Relaxed structures from a DFT study of the aqueous cleavage of the Si-O bond of SiF3-OSiH3 (a cluster model of SiO2) by water (helped by F⁻); 3 further explicit waters

They can include metastable forms and fragments. Learned potentials proposed many of the starting structures.

The reactants' complex (4 F, 11 H, 5 O and 2 Si atoms, charge -1, singlet), relaxed in B3LYP-D4 in a continuum of water:
22
pbc="F F F"
F 0.013 1.642 0.549
Si 1.01 0.936 1.56
F 1.746 2.168 2.263
F 0.205 0.262 2.749
O 2.137 0.042 0.902
Si 2.618 -1.397 0.217
O -0.533 -1.038 0.39
F -0.805 -0.54 -2.091
O 1.041 1.244 -2.497
O -2.985 0.86 -1.555
O -2.9 0.095 1.216
H 2.116 -1.487 -1.167
H 2.122 -2.521 1.04
H 4.096 -1.37 0.226
H -0.53 -1.994 0.542
H -0.625 -0.91 -0.606
H 0.329 0.563 -2.336
H 0.897 1.913 -1.813
H -3.07 0.691 -0.594
H -2.175 0.344 -1.806
H -2.676 0.827 1.81
H -2.033 -0.331 1.001

The products' complex (4 F, 11 H, 5 O and 2 Si atoms, charge -1, singlet), relaxed in B3LYP-D4 in a continuum of water:
22
pbc="F F F"
F 3.002 1.171 0.99
Si 1.588 0.531 0.445
F 1.667 -0.626 1.699
F 1.579 1.672 -0.812
O -1.449 -0.741 2.168
Si -0.892 -2.288 2.296
O 0.098 -0.546 -2.882
F -1.784 0.907 -2.5
O 1.633 -0.69 -0.713
O 0.152 1.09 1.073
O -1.472 2.681 -0.429
H -0.288 -2.774 1.029
H -2.081 -3.12 2.61
H 0.094 -2.454 3.395
H 0.7 -0.589 -2.085
H 0.646 -0.214 -3.611
H 1.624 -1.585 -0.341
H -0.969 0.301 -2.66
H -0.839 -0.048 1.794
H -0.358 1.735 0.521
H -1.052 3.482 -0.777
H -1.601 2.105 -1.212

An intermediate (4 F, 11 H, 5 O and 2 Si atoms, charge -1, singlet), relaxed in B3LYP-D4 in a continuum of water:
22
pbc="F F F"
F -0.897 1.249 1.14
Si 0.719 0.886 0.797
F 1.182 2.5 0.947
F 2.321 0.396 0.492
O 0.394 0.992 -0.908
Si 1.402 0.778 -2.182
O 0.009 -1.822 3.247
F 0.992 0.603 2.467
O -2.194 0.985 -1.706
O -1.934 -1.545 -0.712
O 0.226 -0.961 0.696
H 2.55 1.722 -2.165
H 0.609 1.041 -3.411
H 1.93 -0.608 -2.266
H -0.587 -1.177 0.144
H -2.765 1.532 -1.147
H -2.152 -0.678 -1.14
H 0.449 -0.965 3.411
H -1.739 -2.15 -1.444
H 0.653 -2.493 3.521
H 0.108 -1.405 1.577
H -1.276 1.122 -1.357

An intermediate (4 F, 11 H, 5 O and 2 Si atoms, charge -1, singlet), relaxed in B3LYP-D4 in a continuum of water:
22
pbc="F F F"
F 1.85 0.702 -1.696
Si 2.235 -0.438 -0.573
F 3.634 -1.266 -0.741
F 3.061 0.754 0.305
O 1.207 -0.763 0.671
Si 0.985 -0.213 2.211
O -2.499 -0.938 0.559
F 1.466 -1.6 -1.553
O -2.023 1.771 0.548
O -1.285 -1.188 -1.888
O -0.915 1.576 -1.976
H 0.62 1.225 2.214
H -0.133 -0.997 2.788
H 2.202 -0.418 3.032
H -2.034 -1.136 -0.294
H -2.029 -1.451 1.233
H -1.39 2.012 1.242
H -2.187 0.802 0.67
H -0.355 -1.469 -1.788
H -1.214 -0.212 -2.02
H 0.051 1.514 -1.886
H -1.249 1.731 -1.059

An intermediate (4 F, 11 H, 5 O and 2 Si atoms, charge -1, singlet), relaxed in B3LYP-D4 in a continuum of water:
22
pbc="F F F"
F 0.683 1.545 0.726
Si 1.213 0.89 -0.772
F 0.466 2.186 -1.6
F 1.715 0.207 -2.268
O -0.35 -0.036 -0.917
Si -0.889 -0.806 -2.269
O -1.565 1.762 2.16
F 2.648 1.817 -0.689
O 1.96 -0.431 0.129
O -1.459 -0.673 1.218
O 0.741 -1.522 2.179
H -0.95 0.086 -3.452
H -0.082 -2.005 -2.61
H -2.27 -1.268 -1.965
H -0.755 1.91 1.623
H -2.246 2.327 1.762
H -1.023 -0.394 0.286
H 2.352 -1.087 -0.462
H -0.654 -1.085 1.713
H -1.654 0.209 1.671
H 1.263 -1.148 1.396
H 0.858 -2.483 2.142

An intermediate (4 F, 11 H, 5 O and 2 Si atoms, charge -1, singlet), relaxed in B3LYP-D4 in a continuum of water:
22
pbc="F F F"
F 1.243 2.13 -2.336
Si 1.026 0.896 -1.28
F -0.674 1.197 -1.362
F 2.698 0.615 -1.276
O 1.044 1.252 0.345
Si -0.054 1.925 1.386
O -1.022 -2.144 -0.345
F -0.071 -2.332 1.844
O 0.724 -0.66 -1.822
O 2.334 -0.915 1.769
O -2.908 -0.197 -0.579
H 0.667 2.157 2.66
H -0.554 3.218 0.862
H -1.191 1.009 1.632
H -0.499 -2.239 0.898
H -1.81 -1.541 -0.357
H -0.364 -1.672 -0.917
H 1.528 -1.182 -1.962
H 1.513 -1.443 1.829
H 2.062 -0.127 1.261
H -2.199 0.392 -0.91
H -3.492 -0.34 -1.34

An intermediate (4 F, 11 H, 5 O and 2 Si atoms, charge -1, singlet), relaxed in B3LYP-D4 in a continuum of water:
22
pbc="F F F"
F 2.962 1.119 -0.23
Si 2.16 0.351 0.968
F 3.588 -0.089 1.704
F 1.702 1.22 2.265
O 0.602 1.089 0.14
Si 0.353 1.41 -1.5
O -1.423 1.28 1.583
F -0.524 -1.807 -0.375
O -1.219 -1.935 -2.882
O -2.457 -1.114 1.143
O 1.633 -1.167 0.758
H 0.944 2.722 -1.839
H 0.983 0.337 -2.295
H -1.111 1.437 -1.691
H -0.242 1.178 0.775
H -1.864 0.38 1.516
H -0.567 -1.416 -3.376
H -0.928 -1.867 -1.933
H -2.464 -1.709 1.909
H -1.712 -1.443 0.553
H -1.175 1.389 2.515
H 0.758 -1.366 0.291

An intermediate (4 F, 11 H, 5 O and 2 Si atoms, charge -1, singlet), relaxed in B3LYP-D4 in a continuum of water:
22
pbc="F F F"
F 0.049 2.683 -1.595
Si 0.604 1.815 -0.331
F 0.487 3.169 0.664
F 2.199 1.708 -0.015
O -0.457 0.923 0.546
Si -1.293 1.073 1.962
O -1.3 -0.617 -2.566
F 1.668 -1.607 -0.502
O 0.855 0.446 -1.503
O 1.76 -1.26 2.123
O -0.636 -2.771 -1.03
H -0.373 1.354 3.09
H -2.297 2.16 1.861
H -1.984 -0.216 2.194
H -1.208 -1.438 -2.017
H -2.119 -0.196 -2.264
H 0.014 0.141 -1.969
H 1.254 -0.432 -1.074
H 1.938 -0.319 2.258
H 1.731 -1.371 1.139
H -1.135 -2.85 -0.203
H 0.245 -2.393 -0.767
